Relaxed structures: Fd-3m ZrMo2(111) on P63/mmc Ru(0001)

1 cell of ZrMo2(111) on 4 of Ru(0001), with [1-10] along [11-20]; the film is strained by +0.6% and +0.6% in the plane and −0.7% along its normal. The learned potential PET-MAD placed the film on the substrate, for up to three pairs of terminations. DFT then relaxed up to 6 Å on each side of the interface, with the rest of the substrate held and the rest of the film rigid, and the same atoms of each slab alone.

The interface (12 Mo, 24 Ru and 6 Zr atoms), relaxed in r2SCAN+rVV10:
42
Lattice="5.3983 0 0 -2.6992 4.6751 0 0 0 38.4" pbc="T T F"
Ru 0.001 1.557 7.293
Ru 2.7 1.557 7.293
Ru -1.349 3.895 7.293
Ru 1.35 3.895 7.293
Ru 1.35 0.779 9.345
Ru 4.049 0.779 9.345
Ru 0 3.117 9.345
Ru 2.699 3.117 9.345
Ru -0.001 1.557 11.497
Ru 2.699 1.557 11.497
Ru -1.35 3.895 11.497
Ru 1.349 3.895 11.497
Ru 1.337 0.785 13.649
Ru 4.036 0.777 13.611
Ru -0.006 3.126 13.611
Ru 2.685 3.123 13.616
Ru 1.344 3.898 15.731
Ru -0.028 1.573 15.753
Ru 2.712 1.575 15.756
Ru -1.359 3.873 15.756
Ru 1.338 0.784 17.804
Ru 4.04 0.753 17.878
Ru 0.017 3.135 17.878
Ru 2.646 3.146 17.898
Mo -0.022 1.569 20.015
Mo 2.748 1.56 20.017
Mo -1.328 3.849 20.017
Zr 1.363 3.885 21.507
Mo 1.365 0.767 22.167
Zr -1.337 2.327 22.692
Mo 1.365 2.331 24.29
Mo -2.689 4.66 24.291
Mo 0.024 4.658 24.296
Zr -1.332 2.323 25.93
Mo 1.368 3.882 26.478
Zr 1.369 0.766 27
Mo 4.07 0.76 28.623
Mo 0.025 3.104 28.623
Mo 2.719 3.104 28.621
Zr 1.373 0.764 30.211
Mo -1.334 2.32 30.662
Zr 1.37 3.888 31.136

The strained slab of Fd-3m ZrMo2(111) alone (12 Mo and 6 Zr atoms), relaxed in r2SCAN+rVV10:
18
Lattice="5.3983 0 0 -2.6992 4.6751 0 0 0 25.6" pbc="T T F"
Mo 2.751 1.544 7.203
Mo -0.049 1.683 7.181
Mo -1.419 3.821 7.208
Zr 1.327 3.903 8.687
Mo 1.331 0.777 9.276
Zr 4.026 2.341 9.817
Mo 5.372 0.001 11.441
Mo 1.331 2.345 11.444
Mo -0.013 4.674 11.444
Zr 4.03 2.339 13.095
Mo 1.332 3.898 13.643
Zr 1.332 0.782 14.165
Mo 4.034 0.776 15.788
Mo -0.011 3.12 15.788
Mo 2.683 3.12 15.785
Zr 1.336 0.78 17.376
Mo 4.028 2.336 17.827
Zr 1.333 3.904 18.3

The interface (12 Mo, 24 Ru and 6 Zr atoms), relaxed in r2SCAN+rVV10:
42
Lattice="5.3983 0 0 -2.6992 4.6751 0 0 0 38.4" pbc="T T F"
Ru 0.001 1.557 7.418
Ru 2.7 1.557 7.418
Ru -1.349 3.895 7.418
Ru 1.35 3.895 7.418
Ru 1.35 0.779 9.47
Ru 4.049 0.779 9.47
Ru 0 3.117 9.47
Ru 2.699 3.117 9.47
Ru -0.001 1.557 11.621
Ru 2.699 1.557 11.621
Ru -1.35 3.895 11.621
Ru 1.349 3.895 11.621
Ru 4.027 0.789 13.75
Ru -0.004 3.117 13.746
Ru 1.359 0.788 13.751
Ru 2.694 3.101 13.751
Ru 0.003 1.49 15.822
Ru -1.415 3.93 15.828
Ru 1.407 3.923 15.822
Ru 2.696 1.557 15.93
Ru -0.006 3.116 17.693
Ru 1.285 0.747 18.196
Ru 4.095 0.748 18.157
Ru 2.69 3.181 18.196
Zr -0.019 3.117 20.07
Mo 2.686 1.557 20.265
Zr 5.38 0 20.84
Mo 2.683 0.01 22.542
Mo 4.023 2.33 22.542
Mo 1.347 2.329 22.552
Zr 2.692 4.667 24.161
Mo -0.007 3.109 24.715
Zr 2.693 1.55 25.246
Mo -0.005 1.55 26.879
Mo -1.353 3.884 26.883
Mo 1.343 3.886 26.878
Zr 2.691 1.549 28.463
Mo 2.693 4.666 29.022
Zr -0.008 3.108 29.602
Mo 1.392 0.809 31.043
Mo 3.991 0.781 31.031
Mo 2.705 3.049 31.042

The strained slab of Fd-3m ZrMo2(111) alone (12 Mo and 6 Zr atoms), relaxed in r2SCAN+rVV10:
18
Lattice="5.3983 0 0 -2.6992 4.6751 0 0 0 25.6" pbc="T T F"
Zr 0.004 3.09 7.271
Mo 2.692 1.538 7.812
Zr 2.695 4.653 8.252
Mo 1.338 2.32 9.816
Mo 4.051 2.319 9.812
Mo -0.004 4.645 9.812
Zr 2.697 4.652 11.438
Mo 0 3.092 11.948
Zr 2.699 1.533 12.506
Mo 0.001 1.534 14.139
Mo -1.346 3.868 14.143
Mo 1.35 3.869 14.138
Zr 2.697 1.533 15.723
Mo 2.699 4.65 16.282
Zr -0.001 3.092 16.862
Mo 1.398 0.793 18.303
Mo 3.997 0.764 18.29
Mo 2.711 3.032 18.302

The interface (12 Mo, 24 Ru and 6 Zr atoms), relaxed in r2SCAN+rVV10:
42
Lattice="5.3983 0 0 -2.6992 4.6751 0 0 0 38.4" pbc="T T F"
Ru 0.001 1.557 7.285
Ru 2.7 1.557 7.285
Ru -1.349 3.895 7.285
Ru 1.35 3.895 7.285
Ru 1.35 0.779 9.337
Ru 4.049 0.779 9.337
Ru 0 3.117 9.337
Ru 2.699 3.117 9.337
Ru -0.001 1.557 11.489
Ru 2.699 1.557 11.489
Ru -1.35 3.895 11.489
Ru 1.349 3.895 11.489
Ru 1.336 0.779 13.615
Ru 4.048 0.778 13.618
Ru -0.011 3.121 13.612
Ru 2.691 3.126 13.615
Ru -0.007 1.608 15.721
Ru 2.696 1.558 15.745
Ru -1.316 3.874 15.724
Ru 1.302 3.874 15.721
Ru 1.243 0.733 17.796
Ru 4.127 0.732 17.794
Ru 2.684 3.229 17.796
Ru -0.011 3.121 18.268
Zr 2.691 1.562 19.64
Mo -0.006 1.525 20.517
Mo -1.378 3.91 20.523
Mo 1.373 3.913 20.517
Zr 2.7 1.553 22.391
Mo 0.001 3.111 22.73
Zr 2.7 4.67 23.285
Mo 1.353 2.334 24.95
Mo 0.001 4.668 24.948
Mo 4.052 2.331 24.95
Zr -2.696 4.672 26.561
Mo 2.703 1.556 27.13
Zr 0.003 3.115 27.654
Mo 1.368 0.785 29.283
Mo 4.044 0.786 29.278
Mo 2.705 3.099 29.28
Zr 0.007 3.124 30.755
Mo -0.001 0.005 31.166

The strained slab of Fd-3m ZrMo2(111) alone (12 Mo and 6 Zr atoms), relaxed in r2SCAN+rVV10:
18
Lattice="5.3983 0 0 -2.6992 4.6751 0 0 0 25.6" pbc="T T F"
Zr 2.682 1.548 6.826
Mo -0.005 1.506 8.223
Mo -1.385 3.9 8.208
Mo 1.379 3.903 8.227
Zr 2.701 1.545 9.848
Mo 0.008 3.099 10.375
Zr 2.702 4.662 10.91
Mo 1.352 2.328 12.546
Mo 4.05 2.326 12.546
Mo -0.001 4.663 12.545
Zr 2.701 4.666 14.157
Mo 2.702 1.55 14.726
Zr 0.002 3.11 15.25
Mo 1.367 0.779 16.879
Mo 4.042 0.78 16.874
Mo 2.704 3.094 16.877
Zr 0.006 3.118 18.351
Mo 2.697 4.674 18.762
